Relaxed point defects in Si2N2O (Cmc21)

Each is one defect in a periodic cell, named by the atoms that it adds and removes. Nearby atoms may have rearranged, and its site needn't be the most stable one. Unless it was free, the lattice is the bulk crystal's, which may come from another functional.

N in place of one Si atom (N33O16Si31, charge -8, atomic moments summing to 0.6 μB), loosely relaxed in r2SCAN:
80
Lattice="8.8856 -5.5016 0 -8.8856 -5.5016 0 0 -5.5016 -9.7129" pbc="T T T"
N -7.028 -11.805 -9.1
N -1.883 -11.818 -9.085
N 2.066 -11.685 -9.077
N 7.135 -11.703 -9.101
N 2.606 -8.973 -9.055
N -5.948 -8.833 -9.084
N -2.449 -9.037 -9.022
N 6.149 -9.03 -8.891
O 0.065 -9.959 -8.564
O -4.454 -12.479 -8.533
Si 7.62 -10.06 -8.468
Si -2.928 -7.348 -8.485
Si -1.54 -10.274 -8.38
Si -2.922 -12.984 -8.319
Si 3.025 -12.919 -8.26
Si 1.665 -10.202 -8.338
Si 2.833 -7.364 -8.346
O 4.486 -12.199 -8.027
N 0.201 -14.968 -7.719
N -7.886 -9.916 -6.764
N -1.945 -10.4 -6.7
N 6.915 -10.416 -6.698
N -2.377 -7.638 -6.747
N 2.506 -7.528 -6.664
N -2.501 -13.127 -6.647
N 2.48 -13.117 -6.631
N 1.972 -10.329 -6.646
O -4.462 -9.346 -6.213
O 0.027 -12.121 -6.103
Si -6.221 -9.351 -6.08
O 4.426 -9.383 -6.067
O 0.074 -6.744 -6.079
Si 1.629 -6.013 -6.051
Si -2.886 -9.082 -6.024
Si -1.51 -6.387 -5.976
Si -1.572 -11.892 -5.95
Si 1.633 -11.877 -5.91
Si 6.055 -9.192 -5.945
Si 2.844 -9.019 -5.917
N -1.953 -11.78 -4.31
N -6.399 -8.96 -4.255
N -2.462 -8.997 -4.33
N 6.438 -9.033 -4.27
N -1.907 -6.267 -4.274
N 2.011 -11.692 -4.228
N 2.436 -8.937 -4.244
N 1.924 -6.206 -4.187
O -4.375 -7.181 -3.652
O 4.48 -7.22 -3.691
O -0.021 -9.964 -3.649
O 0.029 -4.381 -3.629
Si -1.644 -10.28 -3.54
Si -5.979 -7.492 -3.494
Si -2.775 -7.517 -3.474
Si 6.089 -7.545 -3.479
Si 2.854 -7.431 -3.489
Si 1.621 -4.694 -3.455
Si 1.592 -10.205 -3.433
Si -1.561 -4.774 -3.418
N -2.259 -10.538 -2.013
N 6.654 -7.66 -1.897
N 2.054 -10.312 -1.8
N -2.266 -7.719 -1.842
N -6.359 -7.585 -1.82
N 2.511 -7.58 -1.826
N -1.927 -4.972 -1.831
N 2.076 -4.818 -1.775
O -4.385 -3.851 -1.528
O 0.084 -1.047 -1.504
O 0.112 -6.627 -1.202
O 4.593 -3.755 -1.245
Si -1.504 -6.365 -1.081
Si 7.413 -6.283 -1.09
Si 2.96 -9.058 -0.983
Si -7.262 -6.298 -0.993
Si 1.682 -6.333 -1.017
Si 3.024 -3.553 -1.026
Si -2.515 -9.196 -0.917
Si -3.246 -2.955 -0.722
O -0.839 -9.585 -0.37
